Relaxed structures: Pm-3m CsCl(110) on Pbam Ca2SnO4(010)

4 cells of CsCl(110) on 5 of Ca2SnO4(010), with [1-10] along [100]; the film is strained by −0.2% and −0.7% in the plane and +0.4% along its normal. The learned potential PET-MAD placed the film on the substrate, for up to three pairs of terminations. DFT then relaxed up to 6 Å on each side of the interface, with the rest of the substrate held and the rest of the film rigid, and the same atoms of each slab alone.

The interface (40 Ca, 28 Cl, 28 Cs, 80 O and 20 Sn atoms), relaxed in r2SCAN+rVV10:
196
Lattice="0 5.7479 0 -16.3396 0 0 0 0 51.2" pbc="T T F"
O -14.708 3.879 6.62
O -11.44 3.879 6.62
O -8.172 3.879 6.62
O -4.905 3.879 6.62
O -1.637 3.879 6.62
Ca -13.074 5.237 6.856
Ca -9.806 5.237 6.856
Ca -6.538 5.237 6.856
Ca -3.27 5.237 6.856
Ca -0.002 5.237 6.856
O -13.072 1.515 7.925
O -9.804 1.515 7.925
O -6.536 1.515 7.925
O -3.268 1.515 7.925
O 0 1.515 7.925
Sn -14.706 2.851 8.355
Sn -11.438 2.851 8.355
Sn -8.17 2.851 8.355
Sn -4.902 2.851 8.355
Sn -1.634 2.851 8.355
O -13.072 4.139 8.935
O -9.804 4.139 8.935
O -6.537 4.139 8.935
O -3.268 4.139 8.935
O -0.001 4.139 8.935
Ca -13.071 0.41 10.177
Ca -9.803 0.41 10.177
Ca -6.535 0.41 10.177
Ca -3.267 0.41 10.177
Ca 0.001 0.41 10.177
O -14.706 2.075 10.237
O -11.438 2.075 10.237
O -8.17 2.075 10.237
O -4.902 2.075 10.237
O -1.634 2.075 10.237
O -14.707 4.96 11.354
O -11.439 4.96 11.354
O -8.171 4.96 11.354
O -4.903 4.96 11.354
O -1.635 4.96 11.354
Ca -13.072 3.277 11.45
Ca -9.804 3.277 11.45
Ca -6.536 3.277 11.45
Ca -3.268 3.277 11.45
Ca 0 3.277 11.45
O -13.072 1.305 12.734
O -9.804 1.305 12.734
O -6.536 1.305 12.734
O -3.268 1.305 12.734
O 0 1.305 12.734
Sn -14.706 0 13.209
Sn -11.438 0 13.209
Sn -8.17 0 13.209
Sn -4.902 0 13.209
Sn -1.634 0 13.209
O -13.072 4.443 13.684
O -9.804 4.443 13.684
O -6.536 4.443 13.684
O -3.268 4.443 13.684
O 0 4.443 13.684
Ca -13.072 2.471 14.968
Ca -9.804 2.471 14.968
Ca -6.536 2.471 14.968
Ca -3.268 2.471 14.968
Ca 0 2.471 14.968
O -14.706 0.786 15.079
O -11.438 0.786 15.079
O -8.17 0.786 15.079
O -4.902 0.786 15.079
O -1.634 0.786 15.079
O -14.706 3.66 16.179
O -11.438 3.66 16.179
O -8.17 3.66 16.179
O -4.902 3.66 16.179
O -1.634 3.66 16.179
Ca -13.072 5.345 16.29
Ca -9.804 5.345 16.29
Ca -6.536 5.345 16.29
Ca -3.268 5.345 16.29
Ca 0 5.345 16.29
O -13.072 1.569 17.574
O -9.804 1.569 17.574
O -6.536 1.569 17.574
O -3.268 1.569 17.574
O 0 1.569 17.574
Sn -14.706 2.874 18.049
Sn -11.438 2.874 18.049
Sn -8.17 2.874 18.049
Sn -4.902 2.874 18.049
Sn -1.634 2.874 18.049
O -13.072 4.179 18.524
O -9.804 4.179 18.524
O -6.536 4.179 18.524
O -3.268 4.179 18.524
O 0 4.179 18.524
Ca -16.332 0.408 19.826
Ca -13.072 0.392 19.829
Ca -9.811 0.407 19.826
Ca -6.539 0.422 19.817
Ca -3.265 0.422 19.817
O -14.702 2.083 19.91
O -11.441 2.083 19.91
O -8.173 2.094 19.91
O -4.902 2.102 19.911
O -1.631 2.095 19.91
O -14.699 4.938 21.045
O -11.444 4.937 21.046
O -8.174 4.969 21.025
O -4.902 4.986 21.022
O -1.63 4.97 21.024
Ca -13.072 3.255 21.116
Ca -9.801 3.283 21.086
Ca -6.533 3.311 21.076
Ca -3.27 3.311 21.076
Ca -0.003 3.284 21.086
O -16.308 1.277 22.348
O -9.835 1.276 22.349
O -6.551 1.313 22.327
O -3.254 1.313 22.327
O -13.072 1.255 22.39
Sn -8.171 0.017 22.895
Sn -1.633 0.019 22.894
Sn -4.902 0.051 22.889
Sn -14.702 5.705 22.924
Sn -11.442 5.704 22.924
O -6.521 4.466 23.346
O -3.282 4.467 23.346
O -13.073 4.348 23.373
O -9.772 4.402 23.353
O -0.033 4.404 23.352
Ca -16.273 2.407 24.446
Ca -9.871 2.406 24.448
Ca -6.574 2.466 24.446
Ca -3.233 2.467 24.446
Ca -13.071 2.381 24.543
O -8.196 1.025 24.639
O -1.609 1.028 24.638
O -4.903 1.088 24.626
O -14.695 0.893 24.696
O -11.449 0.891 24.698
Cl -15.032 3.038 26.935
Cl -11.136 3.039 26.929
Cs -13.084 0.038 27.041
Cs -9.087 0.019 27.088
Cs -0.746 0.017 27.091
Cl -7.01 3 27.143
Cl -2.827 2.999 27.147
Cs -4.919 0.015 27.18
Cl -15.109 0.104 30.034
Cl -11.065 0.104 30.034
Cs -13.086 2.971 29.997
Cs -9.018 2.964 30.019
Cs -4.917 2.963 30.038
Cs -0.817 2.965 30.02
Cl -6.986 0.098 30.05
Cl -2.85 0.098 30.051
Cs -13.088 0.097 32.918
Cs -9.003 0.097 32.918
Cs -4.918 0.097 32.918
Cs -0.834 0.097 32.918
Cl -15.131 2.971 32.918
Cl -11.046 2.971 32.918
Cl -6.961 2.971 32.918
Cl -2.876 2.971 32.918
Cl -15.131 0.097 35.822
Cl -11.046 0.097 35.822
Cl -6.961 0.097 35.822
Cl -2.876 0.097 35.822
Cs -13.088 2.971 35.822
Cs -9.003 2.971 35.822
Cs -4.918 2.971 35.822
Cs -0.834 2.971 35.822
Cs -13.088 0.097 38.726
Cs -9.003 0.097 38.726
Cs -4.918 0.097 38.726
Cs -0.834 0.097 38.726
Cl -15.131 2.971 38.726
Cl -11.046 2.971 38.726
Cl -6.961 2.971 38.726
Cl -2.876 2.971 38.726
Cs -13.081 2.977 41.646
Cs -8.996 2.977 41.646
Cs -4.911 2.977 41.646
Cs -0.826 2.977 41.646
Cl -15.133 0.098 41.666
Cl -11.048 0.098 41.666
Cl -6.963 0.098 41.666
Cl -2.879 0.098 41.666
Cs -13.085 0.096 44.544
Cs -9 0.096 44.544
Cs -4.915 0.096 44.544
Cs -0.83 0.096 44.544
Cl -15.131 2.967 44.525
Cl -11.046 2.967 44.525
Cl -6.961 2.967 44.525
Cl -2.876 2.967 44.525

The strained slab of Pm-3m CsCl(110) alone (28 Cl and 28 Cs atoms), relaxed in r2SCAN+rVV10:
56
Lattice="0 5.7479 0 -16.3396 0 0 0 0 30.72" pbc="T T F"
Cs -13.081 0.108 6.632
Cs -9.001 0.093 6.64
Cs -4.914 0.101 6.629
Cs -0.831 0.103 6.639
Cl -15.132 2.984 6.657
Cl -11.05 2.969 6.656
Cl -6.965 2.966 6.651
Cl -2.879 2.972 6.652
Cl -15.132 0.095 9.522
Cl -11.049 0.102 9.52
Cl -6.961 0.093 9.521
Cl -2.876 0.094 9.516
Cs -13.092 2.971 9.537
Cs -9.002 2.971 9.531
Cs -4.92 2.973 9.536
Cs -0.833 2.973 9.528
Cs -13.09 0.101 12.465
Cs -9.005 0.101 12.465
Cs -4.92 0.101 12.465
Cs -0.835 0.101 12.465
Cl -15.133 2.975 12.465
Cl -11.048 2.975 12.465
Cl -6.963 2.975 12.465
Cl -2.878 2.975 12.465
Cl -15.133 0.101 15.369
Cl -11.048 0.101 15.369
Cl -6.963 0.101 15.369
Cl -2.878 0.101 15.369
Cs -13.09 2.975 15.369
Cs -9.005 2.975 15.369
Cs -4.92 2.975 15.369
Cs -0.835 2.975 15.369
Cs -13.09 0.101 18.273
Cs -9.005 0.101 18.273
Cs -4.92 0.101 18.273
Cs -0.835 0.101 18.273
Cl -15.133 2.975 18.273
Cl -11.048 2.975 18.273
Cl -6.963 2.975 18.273
Cl -2.878 2.975 18.273
Cl -15.135 0.103 21.212
Cl -11.05 0.103 21.212
Cl -6.965 0.103 21.212
Cl -2.88 0.103 21.212
Cs -13.083 2.981 21.193
Cs -8.998 2.981 21.193
Cs -4.913 2.981 21.193
Cs -0.828 2.981 21.193
Cs -13.086 0.101 24.091
Cs -9.001 0.101 24.091
Cs -4.917 0.101 24.091
Cs -0.832 0.101 24.091
Cl -15.132 2.972 24.071
Cl -11.047 2.972 24.071
Cl -6.963 2.972 24.071
Cl -2.878 2.972 24.071

The interface (40 Ca, 28 Cl, 28 Cs, 80 O and 20 Sn atoms), relaxed in r2SCAN+rVV10:
196
Lattice="0 5.7479 0 -16.3396 0 0 0 0 51.2" pbc="T T F"
O -13.072 1.084 6.582
O -9.804 1.084 6.582
O -6.536 1.084 6.582
O -3.268 1.084 6.582
O 0 1.084 6.582
Sn -14.707 5.712 7.193
Sn -11.439 5.712 7.193
Sn -8.171 5.712 7.193
Sn -4.903 5.712 7.193
Sn -1.635 5.712 7.193
O -13.072 4.421 7.561
O -9.804 4.421 7.561
O -6.536 4.421 7.561
O -3.268 4.421 7.561
O 0 4.421 7.561
Ca -13.072 2.467 8.763
Ca -9.804 2.467 8.763
Ca -6.536 2.467 8.763
Ca -3.268 2.467 8.763
Ca 0 2.467 8.763
O -14.707 0.795 9.018
O -11.439 0.795 9.018
O -8.171 0.795 9.018
O -4.904 0.795 9.018
O -1.635 0.795 9.018
O -14.708 3.655 10.029
O -11.44 3.655 10.029
O -8.172 3.655 10.029
O -4.904 3.655 10.029
O -1.636 3.655 10.029
Ca -13.073 5.342 10.215
Ca -9.805 5.342 10.215
Ca -6.537 5.342 10.215
Ca -3.269 5.342 10.215
Ca -0.001 5.342 10.215
O -13.072 1.569 11.461
O -9.804 1.569 11.461
O -6.536 1.569 11.461
O -3.268 1.569 11.461
O 0 1.569 11.461
Sn -14.706 2.874 11.903
Sn -11.438 2.874 11.903
Sn -8.17 2.874 11.903
Sn -4.902 2.874 11.903
Sn -1.634 2.874 11.903
O -13.072 4.179 12.378
O -9.804 4.179 12.378
O -6.536 4.179 12.378
O -3.268 4.179 12.378
O 0 4.179 12.378
Ca -13.072 0.403 13.662
Ca -9.804 0.403 13.662
Ca -6.536 0.403 13.662
Ca -3.268 0.403 13.662
Ca 0 0.403 13.662
O -14.706 2.088 13.773
O -11.438 2.088 13.773
O -8.17 2.088 13.773
O -4.902 2.088 13.773
O -1.634 2.088 13.773
O -14.706 4.962 14.873
O -11.438 4.962 14.873
O -8.17 4.962 14.873
O -4.902 4.962 14.873
O -1.634 4.962 14.873
Ca -13.072 3.277 14.984
Ca -9.804 3.277 14.984
Ca -6.536 3.277 14.984
Ca -3.268 3.277 14.984
Ca 0 3.277 14.984
O -13.072 1.305 16.268
O -9.804 1.305 16.268
O -6.536 1.305 16.268
O -3.268 1.305 16.268
O 0 1.305 16.268
Sn -14.706 0 16.743
Sn -11.438 0 16.743
Sn -8.17 0 16.743
Sn -4.902 0 16.743
Sn -1.634 0 16.743
O -13.072 4.443 17.218
O -9.804 4.443 17.218
O -6.536 4.443 17.218
O -3.268 4.443 17.218
O 0 4.443 17.218
Ca -13.072 2.471 18.502
Ca -9.804 2.471 18.502
Ca -6.536 2.471 18.502
Ca -3.268 2.471 18.502
Ca 0 2.471 18.502
O -14.706 0.786 18.614
O -11.438 0.786 18.614
O -8.17 0.786 18.614
O -4.902 0.786 18.614
O -1.634 0.786 18.614
O -14.702 3.66 19.694
O -11.436 3.656 19.711
O -8.171 3.657 19.71
O -4.906 3.66 19.693
O -1.634 3.663 19.68
Ca -13.07 5.346 19.819
Ca -9.804 5.346 19.826
Ca -6.537 5.346 19.818
Ca -3.269 5.345 19.801
Ca 0.001 5.345 19.802
O -13.074 1.582 21.114
O -9.803 1.58 21.128
O -6.533 1.582 21.113
O -3.268 1.587 21.08
O -0.001 1.586 21.082
Sn -1.634 2.892 21.549
Sn -14.711 2.891 21.567
Sn -11.441 2.888 21.587
Sn -8.166 2.888 21.587
Sn -4.896 2.891 21.566
O -13.079 4.194 22.026
O -9.803 4.192 22.035
O -6.527 4.195 22.025
O -3.263 4.196 22.003
O -0.005 4.196 22.004
Ca -13.091 0.446 23.318
Ca -9.803 0.445 23.334
Ca -6.515 0.446 23.316
Ca -3.255 0.437 23.272
Ca -0.013 0.438 23.274
O -1.635 2.167 23.444
O -14.732 2.163 23.469
O -11.45 2.156 23.494
O -8.155 2.157 23.494
O -4.875 2.163 23.468
Ca -13.116 3.538 24.497
Ca -9.802 3.54 24.5
Ca -6.489 3.538 24.496
Ca -3.233 3.519 24.509
Ca -0.037 3.521 24.507
O -14.742 5.089 24.505
O -11.455 5.071 24.518
O -8.15 5.071 24.518
O -4.865 5.09 24.505
O -1.635 5.108 24.494
Cl -1.614 2.873 26.961
Cs -15.912 0.093 27.099
Cs -3.649 0.092 27.092
Cl -13.899 2.896 27.119
Cl -5.659 2.894 27.107
Cs -11.824 0.117 27.217
Cs -7.736 0.116 27.213
Cl -9.778 2.914 27.204
Cs -15.919 2.928 30.047
Cs -3.637 2.928 30.041
Cl -1.61 0.046 30.057
Cl -13.893 0.051 30.085
Cl -9.777 0.055 30.108
Cl -5.664 0.051 30.083
Cs -11.834 2.935 30.082
Cs -7.72 2.936 30.081
Cs -15.907 0.055 32.961
Cs -11.822 0.055 32.961
Cs -7.737 0.055 32.961
Cs -3.652 0.055 32.961
Cl -13.865 2.929 32.961
Cl -9.78 2.929 32.961
Cl -5.695 2.929 32.961
Cl -1.61 2.929 32.961
Cl -13.865 0.055 35.865
Cl -9.78 0.055 35.865
Cl -5.695 0.055 35.865
Cl -1.61 0.055 35.865
Cs -15.907 2.929 35.865
Cs -11.822 2.929 35.865
Cs -7.737 2.929 35.865
Cs -3.652 2.929 35.865
Cs -15.907 0.055 38.769
Cs -11.822 0.055 38.769
Cs -7.737 0.055 38.769
Cs -3.652 0.055 38.769
Cl -13.865 2.929 38.769
Cl -9.78 2.929 38.769
Cl -5.695 2.929 38.769
Cl -1.61 2.929 38.769
Cl -13.867 0.056 41.708
Cl -9.782 0.056 41.708
Cl -5.697 0.056 41.708
Cl -1.613 0.056 41.708
Cs -15.9 2.935 41.689
Cs -11.815 2.935 41.689
Cs -7.73 2.935 41.689
Cs -3.645 2.935 41.689
Cs -15.904 0.054 44.587
Cs -11.819 0.054 44.587
Cs -7.734 0.054 44.587
Cs -3.649 0.054 44.587
Cl -13.865 2.925 44.567
Cl -9.78 2.925 44.567
Cl -5.695 2.925 44.567
Cl -1.61 2.925 44.567

The interface (40 Ca, 28 Cl, 28 Cs, 80 O and 20 Sn atoms), relaxed in r2SCAN+rVV10:
196
Lattice="0 5.7479 0 -16.3396 0 0 0 0 51.2" pbc="T T F"
O -14.706 0.706 6.824
O -11.438 0.706 6.824
O -8.17 0.706 6.824
O -4.902 0.706 6.824
O -1.634 0.706 6.824
Ca -13.071 2.175 6.827
Ca -9.803 2.175 6.827
Ca -6.535 2.175 6.827
Ca -3.267 2.175 6.827
Ca 0.001 2.175 6.827
O -14.706 3.589 7.804
O -11.438 3.589 7.804
O -8.17 3.589 7.804
O -4.902 3.589 7.804
O -1.634 3.589 7.804
Ca -13.071 5.294 7.952
Ca -9.803 5.294 7.952
Ca -6.535 5.294 7.952
Ca -3.267 5.294 7.952
Ca 0.001 5.294 7.952
O -13.072 1.556 9.273
O -9.804 1.556 9.273
O -6.537 1.556 9.273
O -3.269 1.556 9.273
O -0.001 1.556 9.273
Sn -14.706 2.86 9.709
Sn -11.438 2.86 9.709
Sn -8.17 2.86 9.709
Sn -4.902 2.86 9.709
Sn -1.634 2.86 9.709
O -13.072 4.165 10.183
O -9.804 4.165 10.183
O -6.536 4.165 10.183
O -3.268 4.165 10.183
O 0 4.165 10.183
Ca -13.072 0.403 11.465
Ca -9.804 0.403 11.465
Ca -6.536 0.403 11.465
Ca -3.268 0.403 11.465
Ca 0 0.403 11.465
O -14.706 2.088 11.577
O -11.438 2.088 11.577
O -8.17 2.088 11.577
O -4.902 2.088 11.577
O -1.634 2.088 11.577
O -14.706 4.962 12.676
O -11.438 4.962 12.676
O -8.17 4.962 12.676
O -4.902 4.962 12.676
O -1.634 4.962 12.676
Ca -13.072 3.277 12.788
Ca -9.804 3.277 12.788
Ca -6.536 3.277 12.788
Ca -3.268 3.277 12.788
Ca 0 3.277 12.788
O -13.072 1.305 14.072
O -9.804 1.305 14.072
O -6.536 1.305 14.072
O -3.268 1.305 14.072
O 0 1.305 14.072
Sn -14.706 0 14.547
Sn -11.438 0 14.547
Sn -8.17 0 14.547
Sn -4.902 0 14.547
Sn -1.634 0 14.547
O -13.072 4.443 15.022
O -9.804 4.443 15.022
O -6.536 4.443 15.022
O -3.268 4.443 15.022
O 0 4.443 15.022
Ca -13.072 2.471 16.306
Ca -9.804 2.471 16.306
Ca -6.536 2.471 16.306
Ca -3.268 2.471 16.306
Ca 0 2.471 16.306
O -14.706 0.786 16.417
O -11.438 0.786 16.417
O -8.17 0.786 16.417
O -4.902 0.786 16.417
O -1.634 0.786 16.417
O -14.706 3.66 17.517
O -11.438 3.66 17.517
O -8.17 3.66 17.517
O -4.902 3.66 17.517
O -1.634 3.66 17.517
Ca -13.072 5.345 17.628
Ca -9.804 5.345 17.628
Ca -6.536 5.345 17.628
Ca -3.268 5.345 17.628
Ca 0 5.345 17.628
O -13.072 1.569 18.912
O -9.804 1.569 18.912
O -6.536 1.569 18.912
O -3.268 1.569 18.912
O 0 1.569 18.912
Sn -14.706 2.874 19.387
Sn -11.438 2.874 19.387
Sn -8.17 2.874 19.387
Sn -4.902 2.874 19.387
Sn -1.634 2.874 19.387
O -13.066 4.168 19.828
O -9.804 4.181 19.84
O -6.536 4.184 19.846
O -3.268 4.181 19.84
O -0.006 4.168 19.828
Ca -13.053 0.395 21.047
Ca -0.018 0.395 21.047
Ca -9.796 0.403 21.109
Ca -6.536 0.411 21.126
Ca -3.276 0.403 21.108
O -14.706 2.073 21.249
O -11.428 2.094 21.262
O -8.169 2.11 21.279
O -4.903 2.11 21.279
O -1.643 2.094 21.262
O -14.706 4.944 22.149
O -11.451 4.985 22.287
O -8.179 5.014 22.346
O -4.892 5.014 22.346
O -1.621 4.985 22.286
Ca -13.065 3.261 22.457
Ca -9.805 3.289 22.532
Ca -6.536 3.304 22.548
Ca -3.266 3.289 22.532
Ca -0.007 3.261 22.457
O -16.297 1.287 23.742
O -13.114 1.287 23.742
O -9.86 1.331 23.856
O -3.211 1.331 23.855
O -6.535 1.355 23.883
Sn -14.706 5.726 23.972
Sn -11.483 0.015 24.154
Sn -1.588 0.015 24.152
Sn -8.191 0.058 24.217
Sn -4.88 0.058 24.217
O -16.27 4.492 24.532
O -13.142 4.492 24.533
O -9.858 4.556 24.601
O -6.535 4.583 24.612
O -3.213 4.556 24.601
Cs -14.703 3.077 26.632
Cl -12.268 0.467 26.835
Cl -0.792 0.466 26.84
Cl -8.409 0.454 26.852
Cl -4.657 0.454 26.852
Cs -10.505 3.225 26.948
Cs -2.556 3.224 26.946
Cs -6.532 3.213 26.986
Cs -14.704 0.365 29.707
Cs -10.603 0.385 29.834
Cs -6.532 0.385 29.839
Cs -2.463 0.386 29.834
Cl -12.685 3.258 29.782
Cl -0.381 3.258 29.784
Cl -8.568 3.265 29.869
Cl -4.496 3.266 29.868
Cl -12.66 0.384 32.702
Cl -8.575 0.384 32.702
Cl -4.49 0.384 32.702
Cl -0.405 0.384 32.702
Cs -14.702 3.258 32.702
Cs -10.617 3.258 32.702
Cs -6.533 3.258 32.702
Cs -2.448 3.258 32.702
Cs -14.702 0.384 35.606
Cs -10.617 0.384 35.606
Cs -6.533 0.384 35.606
Cs -2.448 0.384 35.606
Cl -12.66 3.258 35.606
Cl -8.575 3.258 35.606
Cl -4.49 3.258 35.606
Cl -0.405 3.258 35.606
Cl -12.66 0.384 38.51
Cl -8.575 0.384 38.51
Cl -4.49 0.384 38.51
Cl -0.405 0.384 38.51
Cs -14.702 3.258 38.51
Cs -10.617 3.258 38.51
Cs -6.533 3.258 38.51
Cs -2.448 3.258 38.51
Cs -14.695 0.39 41.43
Cs -10.61 0.39 41.43
Cs -6.525 0.39 41.43
Cs -2.44 0.39 41.43
Cl -12.662 3.259 41.449
Cl -8.578 3.259 41.449
Cl -4.493 3.259 41.449
Cl -0.408 3.259 41.449
Cl -12.66 0.38 44.308
Cl -8.575 0.38 44.308
Cl -4.49 0.38 44.308
Cl -0.405 0.38 44.308
Cs -14.699 3.257 44.328
Cs -10.614 3.257 44.328
Cs -6.529 3.257 44.328
Cs -2.444 3.257 44.328
